Relaxed structures: Fm-3m LaSe(100) on F-43m CdTe(100)

5 cells of LaSe(100) on 4 of CdTe(100), with [031] along [01-1]; the film is strained by −4.0% and −4.0% in the plane and +0.8% along its normal. The learned potential PET-MAD placed the film on the substrate, for up to three pairs of terminations. DFT then relaxed up to 6 Å on each side of the interface, with the rest of the substrate held and the rest of the film rigid, and the same atoms of each slab alone.

The interface (28 Cd, 20 La, 20 Se and 28 Te atoms), relaxed in r2SCAN+rVV10:
96
Lattice="0 9.2304 0 -9.2304 0 0 0 0 46.08" pbc="T T F"
Cd -6.926 2.304 6.849
Cd -2.311 6.919 6.849
Te -4.296 2.308 6.88
Te -0.323 2.311 6.885
Te -8.912 6.923 6.88
Te -4.938 6.926 6.885
Cd -4.615 0.003 8.564
Cd 0 0.001 8.561
Cd -4.615 4.616 8.561
Cd 0 4.618 8.564
Te -6.925 0.015 10.211
Te -6.922 4.602 10.211
Te -2.309 4.63 10.211
Te -2.307 9.217 10.211
Cd -6.923 2.308 11.836
Cd -2.308 2.308 11.836
Cd -6.923 6.923 11.836
Cd -2.308 6.923 11.836
Te -4.615 2.308 13.468
Te 0 2.308 13.468
Te -4.615 6.923 13.468
Te 0 6.923 13.468
Cd -4.615 0 15.099
Cd 0 0 15.099
Cd -4.615 4.615 15.099
Cd 0 4.615 15.099
Te -6.923 0 16.731
Te -2.308 0 16.731
Te -6.923 4.615 16.731
Te -2.308 4.615 16.731
Cd -6.923 2.308 18.363
Cd -2.308 2.308 18.363
Cd -6.923 6.923 18.363
Cd -2.308 6.923 18.363
Te -4.615 2.308 19.995
Te 0 2.308 19.995
Te -4.615 6.923 19.995
Te 0 6.923 19.995
Cd -4.615 0 21.626
Cd 0 0 21.626
Cd -4.615 4.615 21.626
Cd 0 4.615 21.626
Te -6.931 4.572 23.205
Te -2.317 0.024 23.251
Te -6.92 0.097 23.273
Te -2.299 4.575 23.29
Cd -6.786 6.9 24.717
Cd -2.137 6.968 24.856
Cd -2.491 2.247 24.992
Cd -7.203 2.41 24.993
Te -8.954 6.833 26.515
Te -4.491 6.973 26.522
Te -4.864 2.656 26.586
Te -0.225 2.027 26.691
Cd -6.559 9.202 26.912
Cd -2.07 4.733 27.021
La -6.836 4.923 28.631
La -8.678 8.692 29.282
La -5.072 1.143 29.539
La -3.138 6.65 29.534
La -1.352 3.088 29.664
Se -2.264 0.243 29.86
Se -7.734 2.309 29.958
Se -4.268 3.981 30.001
Se -0.219 5.835 29.99
Se -5.997 7.49 29.977
Se -5.027 1.187 32.786
Se -1.342 3.052 32.821
Se -3.179 6.738 32.781
Se -8.72 8.605 32.765
Se -6.876 4.893 32.936
La -2.256 0.277 32.954
La -7.79 2.139 32.967
La -4.121 3.969 32.982
La -0.398 5.827 32.966
La -5.963 7.646 32.965
Se -2.263 0.285 35.969
La -5.031 1.207 36.025
Se -7.802 2.131 35.969
La -1.339 3.053 36.025
Se -4.109 3.977 35.969
La -6.877 4.899 36.025
Se -0.417 5.823 35.969
La -3.185 6.745 36.025
Se -5.955 7.67 35.969
La -8.723 8.591 36.025
La -2.263 0.288 38.894
La -7.801 2.134 38.894
La -4.109 3.98 38.894
La -0.416 5.826 38.894
La -5.955 7.672 38.894
Se -5.031 1.212 39.252
Se -1.339 3.058 39.252
Se -6.878 4.904 39.252
Se -3.185 6.75 39.252
Se -8.723 8.596 39.252

The strained slab of Fm-3m LaSe(100) alone (20 La and 20 Se atoms), relaxed in r2SCAN+rVV10:
40
Lattice="0 9.2304 0 -9.2304 0 0 0 0 23.04" pbc="T T F"
Se -2.267 0.29 6.656
Se -7.806 2.136 6.656
Se -4.113 3.982 6.656
Se -0.421 5.828 6.656
Se -5.96 7.674 6.656
La -5.036 1.213 7.058
La -1.344 3.059 7.058
La -6.883 4.905 7.058
La -3.19 6.751 7.058
La -8.729 8.597 7.058
La -2.267 0.288 9.835
La -7.806 2.134 9.835
La -4.113 3.98 9.835
La -0.421 5.827 9.835
La -5.959 7.673 9.835
Se -5.037 1.211 10.031
Se -1.344 3.057 10.031
Se -6.883 4.904 10.031
Se -3.19 6.75 10.031
Se -8.729 8.596 10.031
Se -2.268 0.287 13.011
Se -7.807 2.133 13.011
Se -4.114 3.98 13.011
Se -0.422 5.826 13.011
Se -5.961 7.672 13.011
La -5.036 1.209 13.067
La -1.344 3.055 13.067
La -6.882 4.901 13.067
La -3.19 6.747 13.067
La -8.728 8.593 13.067
La -2.268 0.29 15.936
La -7.806 2.136 15.936
La -4.114 3.982 15.936
La -0.421 5.828 15.936
La -5.96 7.674 15.936
Se -5.036 1.214 16.294
Se -1.344 3.06 16.294
Se -6.883 4.906 16.294
Se -3.19 6.752 16.294
Se -8.729 8.598 16.294

The interface (28 Cd, 20 La, 20 Se and 28 Te atoms), relaxed in r2SCAN+rVV10:
96
Lattice="0 9.2304 0 -9.2304 0 0 0 0 48" pbc="T T F"
Te -0.024 2.299 6.659
Te -4.64 6.915 6.659
Cd -9.229 0.595 8.73
Cd -9.217 4.02 8.72
Cd -4.614 5.21 8.73
Cd -4.602 8.635 8.72
Te -6.919 0.006 10.244
Te -2.304 4.622 10.244
Te -2.306 0.007 10.255
Te -6.921 4.622 10.255
Cd -6.899 2.311 11.899
Cd -2.329 2.32 11.901
Cd -6.945 6.935 11.901
Cd -2.283 6.926 11.899
Te -4.615 2.308 13.521
Te 0 2.308 13.521
Te -4.615 6.923 13.521
Te 0 6.923 13.521
Cd -4.615 0 15.153
Cd 0 0 15.153
Cd -4.615 4.615 15.153
Cd 0 4.615 15.153
Te -6.923 0 16.785
Te -2.308 0 16.785
Te -6.923 4.615 16.785
Te -2.308 4.615 16.785
Cd -6.923 2.308 18.416
Cd -2.308 2.308 18.416
Cd -6.923 6.923 18.416
Cd -2.308 6.923 18.416
Te -4.615 2.308 20.048
Te 0 2.308 20.048
Te -4.615 6.923 20.048
Te 0 6.923 20.048
Cd -4.615 0 21.68
Cd 0 0 21.68
Cd -4.615 4.615 21.68
Cd 0 4.615 21.68
Te -6.923 0 23.312
Te -2.308 0 23.312
Te -6.923 4.615 23.312
Te -2.308 4.615 23.312
Cd -6.809 6.945 24.881
Cd -2.23 6.905 24.881
Cd -6.865 2.274 25.005
Cd -2.358 2.313 24.997
Te -9.147 7.113 26.449
Te -4.52 7.06 26.471
Te -0.012 1.985 26.592
Te -4.637 2.509 26.795
Cd -0.343 4.57 27.31
Cd -3.86 0.024 28.208
Cd -5.396 5.099 28.38
Cd -0.769 9.005 28.628
Te -6.922 8.929 29.102
Te -2.36 4.971 29.186
La -4.756 2.458 30.324
La -2.87 7.891 31.033
La -6.59 6.352 31.298
La -8.409 0.635 31.643
Se -7.439 3.448 31.844
Se -2.129 1.504 31.908
La -1.15 4.279 31.908
Se -0.153 7.087 32.079
Se -4.025 5.183 32.165
Se -5.441 9.085 32.193
Se -8.453 0.654 34.89
Se -6.621 6.194 34.927
La -2.019 1.542 35.014
La -7.507 3.422 35.011
Se -1.075 4.326 34.991
Se -2.916 8.012 34.992
Se -4.763 2.492 35.06
La -3.864 5.257 35.096
La -0.152 7.112 35.091
La -5.675 8.957 35.085
La -8.452 0.646 38.145
Se -1.992 1.57 38.089
La -4.76 2.492 38.145
Se -7.531 3.417 38.089
La -1.068 4.338 38.145
Se -3.838 5.263 38.089
La -6.606 6.184 38.145
Se -0.146 7.109 38.089
La -2.914 8.03 38.145
Se -5.685 8.955 38.089
La -1.992 1.573 41.014
La -7.53 3.419 41.014
La -3.838 5.265 41.014
La -0.146 7.111 41.014
La -5.684 8.957 41.014
Se -8.453 0.651 41.372
Se -4.76 2.497 41.372
Se -1.068 4.343 41.372
Se -6.606 6.189 41.372
Se -2.914 8.035 41.372
